Relaxed crystal structures

BiAsO3 (P21/c), relaxed in HSE06:
{"group": "P2_1/n", "cell": {"a": 5.596, "b": 12.824, "c": 4.574, "beta": 96.69}, "sites": [["As", "4e", 0.2663, 0.0867, 0.0424], ["Bi", "4e", 0.338, 0.3538, 0.0073], ["O", "4e", 0.4593, 0.1967, 0.073], ["O", "4e", 0.6861, 0.4194, 0.1573], ["O", "4e", 0.9874, 0.1462, 0.0953]]}

Bi7Ge6SbO24 (R3), relaxed in HSE06:
{"group": "R3", "cell": {"a": 14.991, "c": 9.195}, "sites": [["Sb", "3a", 0, 0, 0.1941], ["Bi", "3a", 0, 0, 0.6822], ["Bi", "9b", 0.8952, 0.2863, 0.6048], ["Bi", "9b", 0.3924, 0.2861, 0.1033], ["Ge", "9b", 0.8344, 0.0428, 0.4151], ["Ge", "9b", 0.2078, 0.0424, 0.9186], ["O", "9b", 0.0908, 0.1206, 0.3224], ["O", "9b", 0.9344, 0.4246, 0.7285], ["O", "9b", 0.3223, 0.9535, 0.5159], ["O", "9b", 0.6464, 0.4956, 0.4376], ["O", "9b", 0.0345, 0.1287, 0.8215], ["O", "9b", 0.4909, 0.4218, 0.2277], ["O", "9b", 0.6251, 0.9541, 0.0092], ["O", "9b", 0.8443, 0.4946, 0.9328]]}

Bi7SbSi6O24 (R3), relaxed in HSE06:
{"group": "R3", "cell": {"a": 14.643, "c": 8.981}, "sites": [["Sb", "3a", 0, 0, 0.1895], ["Bi", "3a", 0, 0, 0.6786], ["Bi", "9b", 0.8931, 0.2825, 0.6068], ["Bi", "9b", 0.3907, 0.2829, 0.106], ["Si", "9b", 0.8347, 0.0425, 0.4157], ["Si", "9b", 0.2084, 0.0423, 0.9186], ["O", "9b", 0.0979, 0.1212, 0.3214], ["O", "9b", 0.9265, 0.4237, 0.7306], ["O", "9b", 0.3188, 0.9492, 0.525], ["O", "9b", 0.651, 0.5005, 0.4277], ["O", "9b", 0.0281, 0.13, 0.8208], ["O", "9b", 0.4978, 0.4215, 0.2302], ["O", "9b", 0.6238, 0.949, 0.0191], ["O", "9b", 0.8453, 0.499, 0.9239]]}

Bi7SnSi5O20(AsO4) (P1), relaxed in HSE06:
{"group": "P1", "cell": {"a": 9.028, "b": 9.024, "c": 9.027, "alpha": 109.33, "beta": 109.3, "gamma": 109.7}, "sites": [["Sn", "1a", 0.1642, 0.1713, 0.1809], ["Bi", "1a", 0.6809, 0.6875, 0.6824], ["Bi", "1a", 0.4892, 0.985, 0.32], ["Bi", "1a", 1.0035, 0.3236, 0.5004], ["Bi", "1a", 0.3176, 0.4977, 0.9928], ["Bi", "1a", 0.5014, 0.9975, 0.8212], ["Bi", "1a", 1.0183, 0.8406, 0.5051], ["Bi", "1a", 0.831, 0.509, 0.9912], ["Si", "1a", 0.2501, 0.6243, 0.3749], ["As", "1a", 0.6258, 0.3785, 0.2503], ["Si", "1a", 0.3766, 0.25, 0.6222], ["Si", "1a", 0.1273, 0.751, 0.8725], ["Si", "1a", 0.7493, 0.8741, 0.127], ["Si", "1a", 0.8721, 0.1285, 0.7463], ["O", "1a", 0.4228, 0.3606, 0.1963], ["O", "1a", 0.3494, 0.1925, 0.4216], ["O", "1a", 0.1914, 0.4243, 0.351], ["O", "1a", 0.6543, 0.2243, 0.3036], ["O", "1a", 0.23, 0.3054, 0.654], ["O", "1a", 0.3062, 0.6568, 0.228], ["O", "1a", 0.8396, 0.1505, 0.568], ["O", "1a", 0.1511, 0.5729, 0.8351], ["O", "1a", 0.5743, 0.8409, 0.1554], ["O", "1a", 0.0701, 0.2838, 0.9188], ["O", "1a", 0.2797, 0.9179, 0.0741], ["O", "1a", 0.9241, 0.0741, 0.2776], ["O", "1a", 0.8483, 0.9268, 0.6926], ["O", "1a", 0.9236, 0.6908, 0.848], ["O", "1a", 0.6887, 0.8489, 0.9239], ["O", "1a", 0.7223, 0.1539, 0.7996], ["O", "1a", 0.155, 0.8122, 0.7281], ["O", "1a", 0.8068, 0.7259, 0.1492], ["O", "1a", 0.6553, 0.3448, 0.0691], ["O", "1a", 0.3417, 0.0725, 0.651], ["O", "1a", 0.0806, 0.662, 0.3487], ["O", "1a", 0.7831, 0.5841, 0.4348], ["O", "1a", 0.5792, 0.4254, 0.7715], ["O", "1a", 0.4293, 0.7733, 0.5762]]}

Bi8Ge6O23(O2) (P1), relaxed in HSE06:
{"group": "P1", "cell": {"a": 9.379, "b": 9.149, "c": 9.22, "alpha": 109.87, "beta": 109.2, "gamma": 109}, "sites": [["O", "1a", 0.3159, 0.2028, 0.0189], ["O", "1a", 0.4754, 0.34, 0.1765], ["O", "1a", 0.3099, 0.0856, 0.2974], ["O", "1a", 0.1475, 0.2987, 0.2347], ["O", "1a", 0.6282, 0.1024, 0.1846], ["O", "1a", 0.181, 0.1889, 0.5443], ["O", "1a", 0.2779, 0.5522, 0.1115], ["O", "1a", 0.8019, 0.0321, 0.4414], ["O", "1a", 0.1011, 0.4471, 0.718], ["O", "1a", 0.5212, 0.7274, 0.0238], ["O", "1a", 0.0273, 0.1757, 0.822], ["O", "1a", 0.2395, 0.8245, -0.022], ["O", "1a", 0.9, -0.0305, 0.1666], ["O", "1a", 0.8172, 0.8058, 0.5781], ["O", "1a", 0.8869, 0.5967, 0.7488], ["O", "1a", 0.6647, 0.7494, 0.8045], ["O", "1a", 0.6706, 0.0438, 0.6752], ["O", "1a", 0.1428, 0.7184, 0.6257], ["O", "1a", 0.765, 0.6067, 0.0451], ["O", "1a", 0.6238, 0.2362, -0.0442], ["O", "1a", 0.3069, -0.0496, 0.5305], ["O", "1a", 0.0398, 0.5498, 0.2273], ["O", "1a", 0.8066, 0.4752, 0.3586], ["O", "1a", 0.5451, 0.3282, 0.6637], ["O", "1a", 0.4008, 0.659, 0.4731], ["Bi", "1a", 0.1164, 0.0491, 0.0651], ["Bi", "1a", 0.653, 0.5751, 0.5709], ["Bi", "1a", 0.4634, -0.1142, 0.2006], ["Bi", "1a", -0.0351, 0.211, 0.3922], ["Bi", "1a", 0.2677, 0.3764, -0.1215], ["Bi", "1a", 0.465, -0.1112, 0.705], ["Bi", "1a", -0.0135, 0.7216, 0.3986], ["Bi", "1a", 0.7804, 0.3898, -0.12], ["Ge", "1a", 0.2171, 0.5133, 0.2609], ["Ge", "1a", 0.6376, 0.2845, 0.1606], ["Ge", "1a", 0.3379, 0.1412, 0.5102], ["Ge", "1a", 0.0901, 0.6435, 0.763], ["Ge", "1a", 0.7102, 0.7621, 0.0109], ["Ge", "1a", 0.8298, 0.014, 0.6302]]}

Bi8Ge6O23(O2) (P1), relaxed in HSEsol:
{"group": "P1", "cell": {"a": 9.242, "b": 9.023, "c": 9.085, "alpha": 109.9, "beta": 109.17, "gamma": 108.95}, "sites": [["O", "1a", 0.3159, 0.2028, 0.0189], ["O", "1a", 0.4743, 0.3435, 0.1784], ["O", "1a", 0.3112, 0.0873, 0.2976], ["O", "1a", 0.1474, 0.2986, 0.2366], ["O", "1a", 0.6293, 0.1042, 0.1881], ["O", "1a", 0.1811, 0.1921, 0.5477], ["O", "1a", 0.2787, 0.5564, 0.1138], ["O", "1a", 0.8013, 0.0334, 0.4417], ["O", "1a", 0.1011, 0.4479, 0.7195], ["O", "1a", 0.5188, 0.7285, 0.0263], ["O", "1a", 0.0292, 0.1801, 0.8269], ["O", "1a", 0.2397, 0.8285, -0.0174], ["O", "1a", 0.9024, -0.0285, 0.1705], ["O", "1a", 0.8191, 0.807, 0.5809], ["O", "1a", 0.8854, 0.5984, 0.7531], ["O", "1a", 0.664, 0.752, 0.8063], ["O", "1a", 0.6697, 0.0469, 0.6781], ["O", "1a", 0.1439, 0.7228, 0.6283], ["O", "1a", 0.7653, 0.6071, 0.0499], ["O", "1a", 0.6242, 0.2373, -0.0431], ["O", "1a", 0.3065, -0.0492, 0.532], ["O", "1a", 0.0363, 0.5497, 0.228], ["O", "1a", 0.8072, 0.4805, 0.3653], ["O", "1a", 0.5479, 0.3326, 0.6669], ["O", "1a", 0.402, 0.661, 0.4777], ["Bi", "1a", 0.1121, 0.0451, 0.0607], ["Bi", "1a", 0.648, 0.5721, 0.5685], ["Bi", "1a", 0.4636, -0.1109, 0.2097], ["Bi", "1a", -0.0349, 0.2173, 0.3936], ["Bi", "1a", 0.2734, 0.3801, -0.1191], ["Bi", "1a", 0.4654, -0.1082, 0.7138], ["Bi", "1a", -0.0146, 0.7292, 0.4008], ["Bi", "1a", 0.7872, 0.3922, -0.1165], ["Ge", "1a", 0.2167, 0.5149, 0.2635], ["Ge", "1a", 0.6388, 0.2881, 0.1642], ["Ge", "1a", 0.3392, 0.1437, 0.5124], ["Ge", "1a", 0.0898, 0.646, 0.7656], ["Ge", "1a", 0.7099, 0.7634, 0.014], ["Ge", "1a", 0.8306, 0.0166, 0.6332]]}

Bi16GeSi11O47(O2) (P1), relaxed in HSE06:
{"group": "P1", "cell": {"a": 10.352, "b": 10.462, "c": 10.456, "alpha": 89.25, "beta": 90.26, "gamma": 89.97}, "sites": [["O", "1a", 0.03, 0.084, 0.262], ["O", "1a", 0.1117, 0.1666, 0.3348], ["O", "1a", 0.1311, 0.2799, 0.0576], ["O", "1a", 0.2826, 0.0533, 0.1279], ["O", "1a", 0.5558, 0.633, 0.7897], ["O", "1a", 0.6339, 0.7888, 0.5639], ["O", "1a", 0.7858, 0.5569, 0.6337], ["O", "1a", 0.4402, 0.867, 0.7888], ["O", "1a", 0.8619, 0.7911, 0.4367], ["O", "1a", 0.784, 0.4479, 0.8711], ["O", "1a", 0.9244, 0.3763, 0.2871], ["O", "1a", 0.3651, 0.2869, 0.9435], ["O", "1a", 0.2898, 0.9343, 0.3637], ["O", "1a", 0.9275, 0.6311, 0.2082], ["O", "1a", 0.6312, 0.2113, 0.937], ["O", "1a", 0.2112, 0.9408, 0.6324], ["O", "1a", 0.4424, 0.1344, 0.7157], ["O", "1a", 0.13, 0.7042, 0.4492], ["O", "1a", 0.7051, 0.4388, 0.1328], ["O", "1a", 0.5601, 0.3661, 0.7112], ["O", "1a", 0.3691, 0.718, 0.5589], ["O", "1a", 0.7041, 0.5616, 0.3652], ["O", "1a", 0.0741, 0.8438, 0.2097], ["O", "1a", 0.8642, 0.212, 0.0541], ["O", "1a", 0.2144, 0.062, 0.8602], ["O", "1a", 0.3792, 0.3087, 0.5432], ["O", "1a", 0.3165, 0.5423, 0.3918], ["O", "1a", 0.5348, 0.3828, 0.3105], ["O", "1a", 0.8875, 0.8128, 0.0377], ["O", "1a", 0.8073, 0.037, 0.8843], ["O", "1a", 0.0394, 0.8871, 0.812], ["O", "1a", 0.1102, 0.6735, 0.0369], ["O", "1a", 0.687, 0.0376, 0.1141], ["O", "1a", 0.0362, 0.1172, 0.6887], ["O", "1a", 0.6113, 0.1894, 0.5379], ["O", "1a", 0.2083, 0.5438, 0.6337], ["O", "1a", 0.5336, 0.6146, 0.1865], ["O", "1a", 0.8724, 0.1923, 0.4709], ["O", "1a", 0.1891, 0.4601, 0.8865], ["O", "1a", 0.4593, 0.8835, 0.1859], ["O", "1a", 0.3803, 0.6905, 0.9615], ["O", "1a", 0.6827, 0.9626, 0.3863], ["O", "1a", 0.9616, 0.3844, 0.7047], ["O", "1a", 0.6161, 0.8063, 0.9623], ["O", "1a", 0.8091, 0.9613, 0.6164], ["O", "1a", 0.9594, 0.6203, 0.807], ["O", "1a", 0.1097, 0.3638, 0.4799], ["O", "1a", 0.303, 0.4581, 0.1198], ["O", "1a", 0.456, 0.1162, 0.3031], ["Bi", "1a", 0.0884, 0.0794, 0.0611], ["Bi", "1a", 0.5845, 0.5909, 0.5893], ["Bi", "1a", 0.4117, 0.9152, 0.5883], ["Bi", "1a", 0.9053, 0.5907, 0.4093], ["Bi", "1a", 0.5829, 0.4124, 0.9104], ["Bi", "1a", 0.9044, 0.4116, 0.0846], ["Bi", "1a", 0.4163, 0.0882, 0.9129], ["Bi", "1a", 0.0879, 0.9038, 0.4041], ["Bi", "1a", 0.3344, 0.3438, 0.3448], ["Bi", "1a", 0.8386, 0.8369, 0.8395], ["Bi", "1a", 0.1621, 0.6619, 0.8387], ["Bi", "1a", 0.6589, 0.8386, 0.1613], ["Bi", "1a", 0.8335, 0.1577, 0.6697], ["Bi", "1a", 0.6559, 0.1613, 0.3391], ["Bi", "1a", 0.1647, 0.3472, 0.6776], ["Bi", "1a", 0.3332, 0.66, 0.1605], ["Ge", "1a", 0.9964, 0.2748, 0.3978], ["Si", "1a", 0.3713, -0.002, 0.2462], ["Si", "1a", 0.2475, 0.3711, 1.0034], ["Si", "1a", 0.8724, 0.5023, 0.7529], ["Si", "1a", 0.4983, 0.7495, 0.8754], ["Si", "1a", 0.7478, 0.8765, 0.5007], ["Si", "1a", 0.1252, 0.001, 0.746], ["Si", "1a", -0.0009, 0.7411, 0.123], ["Si", "1a", 0.7475, 0.1243, -0.0014], ["Si", "1a", 0.6203, 0.4994, 0.2491], ["Si", "1a", 0.4989, 0.2504, 0.6269], ["Si", "1a", 0.2532, 0.6259, 0.5067]]}

Bi16Ge3Si9O47(O2) (P1), relaxed in HSE06:
{"group": "P1", "cell": {"a": 10.398, "b": 10.513, "c": 10.493, "alpha": 89.32, "beta": 90.25, "gamma": 89.96}, "sites": [["O", "1a", 0.03, 0.084, 0.262], ["O", "1a", 0.1091, 0.1688, 0.3336], ["O", "1a", 0.1302, 0.2816, 0.0584], ["O", "1a", 0.2818, 0.0544, 0.1283], ["O", "1a", 0.5622, 0.6269, 0.7863], ["O", "1a", 0.6315, 0.791, 0.562], ["O", "1a", 0.783, 0.5599, 0.6212], ["O", "1a", 0.4369, 0.879, 0.7876], ["O", "1a", 0.8592, 0.795, 0.4351], ["O", "1a", 0.7809, 0.4438, 0.88], ["O", "1a", 0.9245, 0.3807, 0.2908], ["O", "1a", 0.3627, 0.2907, 0.9439], ["O", "1a", 0.2895, 0.9373, 0.3641], ["O", "1a", 0.9237, 0.6351, 0.2065], ["O", "1a", 0.6291, 0.212, 0.9406], ["O", "1a", 0.211, 0.9444, 0.6324], ["O", "1a", 0.4401, 0.139, 0.7152], ["O", "1a", 0.1296, 0.7074, 0.4528], ["O", "1a", 0.703, 0.4395, 0.1359], ["O", "1a", 0.563, 0.3662, 0.7122], ["O", "1a", 0.3669, 0.7207, 0.5624], ["O", "1a", 0.7017, 0.5671, 0.3635], ["O", "1a", 0.077, 0.8418, 0.2138], ["O", "1a", 0.862, 0.2149, 0.0589], ["O", "1a", 0.2134, 0.0681, 0.8591], ["O", "1a", 0.3809, 0.3139, 0.5446], ["O", "1a", 0.315, 0.5454, 0.3945], ["O", "1a", 0.5332, 0.3871, 0.3134], ["O", "1a", 0.8921, 0.8214, 0.0408], ["O", "1a", 0.809, 0.0423, 0.8875], ["O", "1a", 0.0419, 0.8915, 0.8145], ["O", "1a", 0.1096, 0.6753, 0.0392], ["O", "1a", 0.6878, 0.0407, 0.1174], ["O", "1a", 0.036, 0.1174, 0.6867], ["O", "1a", 0.6095, 0.191, 0.538], ["O", "1a", 0.2068, 0.545, 0.6348], ["O", "1a", 0.5307, 0.6153, 0.1857], ["O", "1a", 0.8723, 0.1947, 0.4709], ["O", "1a", 0.1857, 0.462, 0.8883], ["O", "1a", 0.4596, 0.8869, 0.1868], ["O", "1a", 0.3726, 0.6874, 0.9649], ["O", "1a", 0.6807, 0.966, 0.3877], ["O", "1a", 0.9645, 0.3761, 0.7013], ["O", "1a", 0.6264, 0.8126, 0.9671], ["O", "1a", 0.8071, 0.9629, 0.6165], ["O", "1a", 0.9598, 0.631, 0.8108], ["O", "1a", 0.1136, 0.3616, 0.4799], ["O", "1a", 0.2992, 0.4597, 0.122], ["O", "1a", 0.4546, 0.1187, 0.3033], ["Bi", "1a", 0.0886, 0.0828, 0.0617], ["Bi", "1a", 0.5819, 0.5939, 0.5836], ["Bi", "1a", 0.4089, 0.9189, 0.5857], ["Bi", "1a", 0.9022, 0.5952, 0.4075], ["Bi", "1a", 0.5794, 0.4113, 0.9111], ["Bi", "1a", 0.9009, 0.4133, 0.0876], ["Bi", "1a", 0.4141, 0.0919, 0.9113], ["Bi", "1a", 0.0879, 0.9056, 0.4049], ["Bi", "1a", 0.3335, 0.3471, 0.3473], ["Bi", "1a", 0.8417, 0.8428, 0.8444], ["Bi", "1a", 0.1633, 0.6639, 0.8427], ["Bi", "1a", 0.6595, 0.8446, 0.1671], ["Bi", "1a", 0.8352, 0.1587, 0.6691], ["Bi", "1a", 0.6537, 0.164, 0.3404], ["Bi", "1a", 0.1685, 0.3481, 0.6771], ["Bi", "1a", 0.3306, 0.6595, 0.1646], ["Ge", "1a", 0.9962, 0.2772, 0.3989], ["Si", "1a", 0.3706, 0.0006, 0.2463], ["Si", "1a", 0.245, 0.3736, 0.0045], ["Ge", "1a", 0.8711, 0.5033, 0.752], ["Ge", "1a", 0.5001, 0.7517, 0.8761], ["Si", "1a", 0.746, 0.8792, 0.5011], ["Si", "1a", 0.1257, 0.0042, 0.7463], ["Si", "1a", -0.0005, 0.7439, 0.1247], ["Si", "1a", 0.7469, 0.1274, 0.0016], ["Si", "1a", 0.6178, 0.5021, 0.2496], ["Si", "1a", 0.4993, 0.2531, 0.6274], ["Si", "1a", 0.2517, 0.6287, 0.5095]]}

Bi16TiSi11O47(O2) (P1), relaxed in HSE06:
{"group": "P1", "cell": {"a": 10.376, "b": 10.481, "c": 10.481, "alpha": 89.2, "beta": 90.33, "gamma": 89.99}, "sites": [["O", "1a", 0.03, 0.084, 0.262], ["O", "1a", 0.1041, 0.1713, 0.3362], ["O", "1a", 0.1342, 0.2767, 0.0567], ["O", "1a", 0.2863, 0.052, 0.1266], ["O", "1a", 0.5675, 0.6203, 0.7813], ["O", "1a", 0.6384, 0.786, 0.562], ["O", "1a", 0.7915, 0.5512, 0.6295], ["O", "1a", 0.4346, 0.8746, 0.7802], ["O", "1a", 0.8648, 0.7885, 0.4351], ["O", "1a", 0.7876, 0.445, 0.8698], ["O", "1a", 0.935, 0.3675, 0.2883], ["O", "1a", 0.3678, 0.2853, 0.9421], ["O", "1a", 0.2916, 0.9356, 0.3615], ["O", "1a", 0.9299, 0.6298, 0.209], ["O", "1a", 0.6349, 0.208, 0.9356], ["O", "1a", 0.2116, 0.9423, 0.6272], ["O", "1a", 0.444, 0.134, 0.7117], ["O", "1a", 0.1329, 0.7028, 0.4458], ["O", "1a", 0.7093, 0.4349, 0.1339], ["O", "1a", 0.5661, 0.362, 0.7072], ["O", "1a", 0.3703, 0.716, 0.5564], ["O", "1a", 0.7088, 0.5571, 0.3637], ["O", "1a", 0.0782, 0.8421, 0.2087], ["O", "1a", 0.8683, 0.2113, 0.0528], ["O", "1a", 0.2167, 0.0615, 0.8576], ["O", "1a", 0.383, 0.3072, 0.5399], ["O", "1a", 0.316, 0.5376, 0.3909], ["O", "1a", 0.537, 0.3804, 0.3093], ["O", "1a", 0.8932, 0.813, 0.0382], ["O", "1a", 0.8128, 0.0368, 0.8845], ["O", "1a", 0.044, 0.8857, 0.8104], ["O", "1a", 0.1105, 0.6679, 0.0382], ["O", "1a", 0.6938, 0.0389, 0.1166], ["O", "1a", 0.0391, 0.1164, 0.6879], ["O", "1a", 0.6145, 0.187, 0.5346], ["O", "1a", 0.207, 0.541, 0.63], ["O", "1a", 0.5357, 0.6111, 0.1861], ["O", "1a", 0.8836, 0.2007, 0.4678], ["O", "1a", 0.1906, 0.4561, 0.8859], ["O", "1a", 0.4644, 0.8826, 0.1863], ["O", "1a", 0.3726, 0.6795, 0.9674], ["O", "1a", 0.6876, 0.9618, 0.385], ["O", "1a", 0.9648, 0.3812, 0.7068], ["O", "1a", 0.6301, 0.8144, 0.968], ["O", "1a", 0.8142, 0.961, 0.6125], ["O", "1a", 0.9606, 0.618, 0.8061], ["O", "1a", 0.1013, 0.3547, 0.4774], ["O", "1a", 0.3038, 0.4529, 0.1213], ["O", "1a", 0.4601, 0.1148, 0.3013], ["Bi", "1a", 0.0915, 0.0776, 0.0618], ["Bi", "1a", 0.5922, 0.5858, 0.5812], ["Bi", "1a", 0.4099, 0.9154, 0.5796], ["Bi", "1a", 0.9104, 0.5886, 0.4094], ["Bi", "1a", 0.5878, 0.4083, 0.9054], ["Bi", "1a", 0.9086, 0.4086, 0.0873], ["Bi", "1a", 0.4177, 0.0877, 0.9078], ["Bi", "1a", 0.0894, 0.9031, 0.402], ["Bi", "1a", 0.3373, 0.3392, 0.3423], ["Bi", "1a", 0.8437, 0.8382, 0.8414], ["Bi", "1a", 0.1627, 0.6566, 0.8409], ["Bi", "1a", 0.6658, 0.8416, 0.1672], ["Bi", "1a", 0.8387, 0.1582, 0.6635], ["Bi", "1a", 0.6595, 0.1609, 0.3365], ["Bi", "1a", 0.1647, 0.3439, 0.6727], ["Bi", "1a", 0.3333, 0.6527, 0.1659], ["Si", "1a", 0.9985, 0.2746, 0.3951], ["Si", "1a", 0.3752, -0.0033, 0.244], ["Si", "1a", 0.25, 0.3679, 1.0024], ["Si", "1a", 0.8754, 0.4994, 0.752], ["Ti", "1a", 0.5018, 0.7473, 0.8744], ["Si", "1a", 0.7516, 0.8746, 0.4995], ["Si", "1a", 0.1281, 0, 0.7438], ["Si", "1a", 0.0023, 0.7388, 0.1235], ["Si", "1a", 0.7521, 0.1233, -0.0019], ["Si", "1a", 0.6234, 0.4966, 0.2478], ["Si", "1a", 0.5024, 0.2483, 0.623], ["Si", "1a", 0.2546, 0.6236, 0.5051]]}

Bi16Ge2Si10O47(O2) (P1), relaxed in HSEsol:
{"group": "P1", "cell": {"a": 10.239, "b": 10.346, "c": 10.345, "alpha": 89.2, "beta": 90.28, "gamma": 89.98}, "sites": [["O", "1a", 0.03, 0.084, 0.262], ["O", "1a", 0.1158, 0.1611, 0.3379], ["O", "1a", 0.1356, 0.2784, 0.0603], ["O", "1a", 0.2865, 0.0534, 0.1279], ["O", "1a", 0.5608, 0.6302, 0.7882], ["O", "1a", 0.6392, 0.7866, 0.5642], ["O", "1a", 0.7902, 0.5562, 0.6317], ["O", "1a", 0.4433, 0.8656, 0.7861], ["O", "1a", 0.8692, 0.7884, 0.4368], ["O", "1a", 0.7885, 0.4448, 0.8704], ["O", "1a", 0.9315, 0.3752, 0.2846], ["O", "1a", 0.3732, 0.2853, 0.9459], ["O", "1a", 0.2966, 0.9289, 0.3626], ["O", "1a", 0.9326, 0.6291, 0.2094], ["O", "1a", 0.6361, 0.2102, 0.9355], ["O", "1a", 0.2195, 0.9318, 0.6196], ["O", "1a", 0.4467, 0.1314, 0.7161], ["O", "1a", 0.1354, 0.7014, 0.445], ["O", "1a", 0.7117, 0.4372, 0.1307], ["O", "1a", 0.5652, 0.3651, 0.7107], ["O", "1a", 0.3783, 0.7157, 0.5544], ["O", "1a", 0.7097, 0.5597, 0.3658], ["O", "1a", 0.0796, 0.845, 0.2061], ["O", "1a", 0.8718, 0.2112, 0.0517], ["O", "1a", 0.2219, 0.0685, 0.866], ["O", "1a", 0.3829, 0.3065, 0.5414], ["O", "1a", 0.3234, 0.5393, 0.3882], ["O", "1a", 0.5401, 0.3792, 0.3089], ["O", "1a", 0.8881, 0.8085, 0.0365], ["O", "1a", 0.8133, 0.0343, 0.8818], ["O", "1a", 0.0416, 0.8765, 0.8167], ["O", "1a", 0.1153, 0.6697, 0.0361], ["O", "1a", 0.6936, 0.0356, 0.1142], ["O", "1a", 0.0381, 0.1266, 0.678], ["O", "1a", 0.6167, 0.1864, 0.5367], ["O", "1a", 0.2149, 0.5423, 0.6328], ["O", "1a", 0.5389, 0.6143, 0.1852], ["O", "1a", 0.872, 0.1954, 0.4693], ["O", "1a", 0.1938, 0.4576, 0.8856], ["O", "1a", 0.4656, 0.8818, 0.1821], ["O", "1a", 0.3842, 0.6884, 0.9615], ["O", "1a", 0.6881, 0.9607, 0.3841], ["O", "1a", 0.9665, 0.3824, 0.7016], ["O", "1a", 0.6214, 0.8056, 0.9611], ["O", "1a", 0.8154, 0.9616, 0.6161], ["O", "1a", 0.9642, 0.6188, 0.8073], ["O", "1a", 0.1165, 0.3635, 0.4784], ["O", "1a", 0.3086, 0.4577, 0.1211], ["O", "1a", 0.4618, 0.1151, 0.3032], ["Bi", "1a", 0.0906, 0.0761, 0.0607], ["Bi", "1a", 0.5873, 0.586, 0.5857], ["Bi", "1a", 0.4241, 0.9137, 0.5825], ["Bi", "1a", 0.9131, 0.5864, 0.4114], ["Bi", "1a", 0.586, 0.4135, 0.9121], ["Bi", "1a", 0.9135, 0.4123, 0.0813], ["Bi", "1a", 0.4258, 0.0856, 0.9162], ["Bi", "1a", 0.0929, 0.9028, 0.4043], ["Bi", "1a", 0.3377, 0.339, 0.3406], ["Bi", "1a", 0.8373, 0.8313, 0.837], ["Bi", "1a", 0.1685, 0.6618, 0.8366], ["Bi", "1a", 0.6669, 0.8343, 0.1623], ["Bi", "1a", 0.8315, 0.1612, 0.6691], ["Bi", "1a", 0.6639, 0.1618, 0.3352], ["Bi", "1a", 0.1714, 0.3434, 0.6778], ["Bi", "1a", 0.3365, 0.661, 0.1626], ["Ge", "1a", 1.0015, 0.2733, 0.3979], ["Si", "1a", 0.3771, -0.004, 0.2449], ["Si", "1a", 0.2528, 0.3693, 0.0042], ["Si", "1a", 0.877, 0.5004, 0.7516], ["Si", "1a", 0.5024, 0.7477, 0.874], ["Si", "1a", 0.7541, 0.8749, 0.5], ["Ge", "1a", 0.1301, -0.0001, 0.7421], ["Si", "1a", 0.0035, 0.7394, 0.1217], ["Si", "1a", 0.7539, 0.1226, -0.0028], ["Si", "1a", 0.6261, 0.4976, 0.248], ["Si", "1a", 0.5032, 0.2482, 0.6262], ["Si", "1a", 0.2599, 0.6235, 0.5041]]}
